Relaxed point defects in MgCaSi2O6 (P-1)

Each is one defect in a periodic cell, named by the atoms that it adds and removes. Nearby atoms may have rearranged, and its site needn't be the most stable one. Unless it was free, the lattice is the bulk crystal's, which may come from another functional.

One interstitial He atom (Ca3HeMg3O18Si6), relaxed in r2SCAN with the lattice free:
31
Lattice="1.6496 -6.8465 0.0452 -7.5759 -0.0334 -0.0131 1.2905 -3.2447 -6.8465" pbc="T T T"
He -5.545 -5.797 -6.67
Si -2.821 -5.252 -6.523
O -3.526 -6.746 -6.318
O -4.025 -4.14 -6.223
O -0.757 -8.13 -5.538
O -1.64 -5.022 -5.459
Ca -0.414 -2.87 -5.192
O -3.698 -9.045 -5.14
Mg 0.213 -6.23 -5.08
Si -4.129 -7.478 -4.959
O 1.172 -4.493 -4.986
Si -5.006 -3.777 -4.934
O 1.858 -7.428 -4.825
O -3.317 -6.901 -3.682
O -4.099 -3.898 -3.608
Ca -1.545 -8.489 -3.396
Mg -2.348 -5.067 -3.399
O -0.577 -6.251 -3.154
O -1.417 -3.201 -3.166
O -6.541 -2.721 -2.131
Si -0.547 -2.672 -1.912
Si 0.318 -6.37 -1.816
O -5.885 -5.615 -1.696
Mg -4.918 -3.902 -1.708
Ca -4.271 -7.255 -1.609
O -0.923 -1.095 -1.641
O -3.034 -5.149 -1.351
O -3.944 -1.96 -1.273
O -1.122 -3.439 -0.564
O -0.671 -6.037 -0.532
Si -1.857 -4.895 -0.287
